Relaxed structures from a DFT study of RuO4 adsorbed on Si0.5Ge0.5(100)-(2×1), with one H on each dimer atom

They can include metastable forms and reference structures, such as a clean host or a free molecule. Learned potentials proposed many of the starting structures, and made any amorphous part.

A slab (Ge28H24O4RuSi28), relaxed in r2SCAN+rVV10 with the first 32 atoms held:
85
Lattice="11.0667 0 0 0 11.0667 0 0 0 28" pbc="T T F"
H 3.598 0.842 5.015
H 9.121 0.841 5.006
H 4.704 1.916 5.021
H 10.257 1.954 5.036
H 0.807 3.582 5.037
H 6.372 3.599 5.017
H 1.93 4.685 5.029
H 7.483 4.721 5.046
H 9.133 6.326 5.044
H 3.584 6.371 5
H 4.724 7.489 5.036
H 10.237 7.505 5.044
H 0.831 9.102 5.049
H 6.342 9.119 5.042
H 1.928 10.234 5.017
H 7.467 10.225 5.018
Ge 2.767 0 5.959
Ge 8.3 0 5.959
Si 0 2.767 5.959
Ge 5.533 2.767 5.959
Ge 2.767 5.533 5.959
Si 8.3 5.533 5.959
Si 0 8.3 5.959
Si 5.533 8.3 5.959
Si 1.383 1.383 7.343
Ge 6.917 1.383 7.343
Si 4.15 4.15 7.343
Ge 9.683 4.15 7.343
Si 1.383 6.917 7.343
Si 6.917 6.917 7.343
Ge 4.15 9.683 7.343
Ge 9.683 9.683 7.343
Si 2.74 2.802 8.676
Si 0.038 5.518 8.702
Ge 5.528 5.539 8.722
Ge 2.75 8.281 8.743
Si 8.264 8.286 8.689
Si 5.542 11.062 8.712
Ge 11.065 0.045 8.76
Ge 8.337 2.736 8.787
Ge 4.14 1.404 10.022
Ge 9.651 6.88 10.022
Si 1.371 4.132 10.102
Si 6.934 4.164 10.05
Si 1.395 9.705 10.06
Ge 6.9 9.664 10.127
Si 9.717 1.394 10.232
Ge 4.157 6.923 10.225
Ge 5.583 2.802 11.413
Si 8.256 5.5 11.399
Ge 11.053 8.321 11.369
Si 2.771 11.064 11.362
Si 0.062 2.778 11.55
Ge 2.705 5.49 11.601
Si 5.533 8.339 11.615
Ge 8.325 11.025 11.599
Si 1.457 1.3 12.815
Si 6.995 6.887 12.823
Si 4.069 9.779 12.85
Ge 6.853 1.388 12.93
Ge 4.195 4.069 12.946
Ge 9.669 4.212 12.852
Ge 1.285 6.993 12.943
Si 9.769 9.609 12.9
Si 4.997 0.452 14.122
Si 5.443 5.712 14.139
Si 10.522 6.047 14.142
Ge 8.803 7.79 14.136
Ge 2.238 8.902 14.134
Si 0.485 10.614 14.054
Ge 3.252 2.17 14.163
Ge 8.295 2.798 14.273
O 4.333 6.853 14.717
H 9.212 1.921 15.135
H 7.472 3.679 15.22
H 0.132 11.032 15.442
H 5.348 0.039 15.511
H 10.856 5.651 15.541
H 2.828 2.525 15.594
H 8.363 8.159 15.558
H 2.571 8.636 15.61
O 5.888 5.366 15.732
Ru 4.704 6.607 16.564
O 5.547 7.924 17.158
O 3.434 5.805 17.299

A slab (Ge28H24O4RuSi28), relaxed in r2SCAN+rVV10 with the first 32 atoms held:
85
Lattice="11.0667 0 0 0 11.0667 0 0 0 28" pbc="T T F"
H 3.598 0.842 5.015
H 9.121 0.841 5.006
H 4.704 1.916 5.021
H 10.257 1.954 5.036
H 0.807 3.582 5.037
H 6.372 3.599 5.017
H 1.93 4.685 5.029
H 7.483 4.721 5.046
H 9.133 6.326 5.044
H 3.584 6.371 5
H 4.724 7.489 5.036
H 10.237 7.505 5.044
H 0.831 9.102 5.049
H 6.342 9.119 5.042
H 1.928 10.234 5.017
H 7.467 10.225 5.018
Ge 2.767 0 5.959
Ge 8.3 0 5.959
Si 0 2.767 5.959
Ge 5.533 2.767 5.959
Ge 2.767 5.533 5.959
Si 8.3 5.533 5.959
Si 0 8.3 5.959
Si 5.533 8.3 5.959
Si 1.383 1.383 7.343
Ge 6.917 1.383 7.343
Si 4.15 4.15 7.343
Ge 9.683 4.15 7.343
Si 1.383 6.917 7.343
Si 6.917 6.917 7.343
Ge 4.15 9.683 7.343
Ge 9.683 9.683 7.343
Si 2.721 2.816 8.671
Si 0.042 5.517 8.712
Ge 5.549 5.533 8.724
Ge 2.752 8.283 8.729
Si 8.257 8.285 8.696
Si 5.542 11.055 8.703
Ge 11.053 0.051 8.757
Ge 8.335 2.742 8.797
Ge 4.121 1.399 9.975
Ge 9.655 6.889 10.03
Si 1.39 9.703 10.037
Si 1.368 4.136 10.136
Si 6.931 4.157 10.087
Ge 6.904 9.672 10.146
Si 9.708 1.389 10.248
Ge 4.16 6.916 10.2
Si 2.699 0.06 11.323
Ge 5.591 2.715 11.371
Si 8.335 5.45 11.427
Ge 0.033 8.297 11.363
Si 0.017 2.791 11.585
Ge 2.776 5.474 11.603
Si 5.339 8.506 11.559
Ge 8.334 11.014 11.643
Si 1.427 1.337 12.803
Si 3.961 9.887 12.84
Ge 4.254 4.016 12.887
Ge 1.37 6.972 12.911
O 6.153 7.753 12.867
Si 9.875 9.635 12.889
Ge 6.87 1.396 12.961
Ge 9.626 4.147 12.979
Si 7.491 6.75 13.162
Si 4.963 0.513 14.101
Ge 3.218 2.199 14.103
Ge 2.221 8.902 14.138
Si 0.518 10.662 14.062
Si 10.721 5.955 14.178
Ge 7.714 3.24 14.288
Ge 9.212 7.846 14.29
O 6.761 6.037 14.511
Si 5.505 4.88 14.702
O 4.417 6.196 14.898
Ru 5.527 7.732 14.92
H 0.121 11.063 15.443
H 5.264 0.135 15.505
H 2.802 2.596 15.525
H 8.37 2.614 15.55
H 0.088 5.544 15.543
H 2.619 8.589 15.583
H 8.696 8.194 15.691
H 5.449 4.185 16.013
O 5.51 8.882 16.087

A slab (Ge28H24Si28), relaxed in r2SCAN+rVV10 with the first 32 atoms held:
80
Lattice="11.0667 0 0 0 11.0667 0 0 0 28" pbc="T T F"
H 3.598 0.842 5.015
H 9.121 0.841 5.006
H 4.704 1.916 5.021
H 10.257 1.954 5.036
H 0.807 3.582 5.037
H 6.372 3.599 5.017
H 1.93 4.685 5.029
H 7.483 4.721 5.046
H 9.133 6.326 5.044
H 3.584 6.371 5
H 4.724 7.489 5.036
H 10.237 7.505 5.044
H 0.831 9.102 5.049
H 6.342 9.119 5.042
H 1.928 10.234 5.017
H 7.467 10.225 5.018
Ge 2.767 0 5.959
Ge 8.3 0 5.959
Si 0 2.767 5.959
Ge 5.533 2.767 5.959
Ge 2.767 5.533 5.959
Si 8.3 5.533 5.959
Si 0 8.3 5.959
Si 5.533 8.3 5.959
Si 1.383 1.383 7.343
Ge 6.917 1.383 7.343
Si 4.15 4.15 7.343
Ge 9.683 4.15 7.343
Si 1.383 6.917 7.343
Si 6.917 6.917 7.343
Ge 4.15 9.683 7.343
Ge 9.683 9.683 7.343
Si 2.732 2.803 8.674
Si 0.046 5.515 8.706
Ge 5.529 5.539 8.722
Ge 2.753 8.279 8.741
Si 8.262 8.295 8.69
Si 5.548 11.051 8.717
Ge 11.065 0.045 8.758
Ge 8.333 2.74 8.782
Ge 4.127 1.393 10.001
Ge 9.653 6.888 10.006
Si 1.377 4.132 10.124
Si 6.935 4.163 10.052
Si 1.395 9.703 10.055
Si 9.714 1.402 10.223
Ge 4.157 6.925 10.226
Ge 6.899 9.655 10.159
Ge 5.537 2.812 11.382
Si 8.241 5.54 11.38
Ge 11.05 8.326 11.359
Si 2.767 11.06 11.355
Si 0.054 2.76 11.559
Ge 2.735 5.483 11.617
Si 5.542 8.303 11.646
Ge 8.348 11.039 11.611
Si 1.467 1.296 12.823
Ge 9.675 4.266 12.823
Si 4.076 9.777 12.835
Ge 6.797 1.389 12.9
Si 6.925 6.793 12.881
Ge 1.286 6.989 12.919
Si 9.777 9.601 12.912
Ge 4.282 4.147 12.98
Si 4.961 0.466 14.119
Ge 3.261 2.227 14.13
Ge 8.03 3.063 14.144
Si 10.518 6.079 14.139
Ge 8.761 7.782 14.105
Ge 2.26 8.878 14.121
Si 0.506 10.598 14.066
Si 5.714 5.45 14.458
H 6.899 4.248 14.641
H 5.34 0.059 15.503
H 10.854 5.657 15.529
H 8.374 8.158 15.545
H 0.16 11.009 15.459
H 2.827 2.527 15.574
H 8.457 2.7 15.578
H 2.658 8.538 15.566
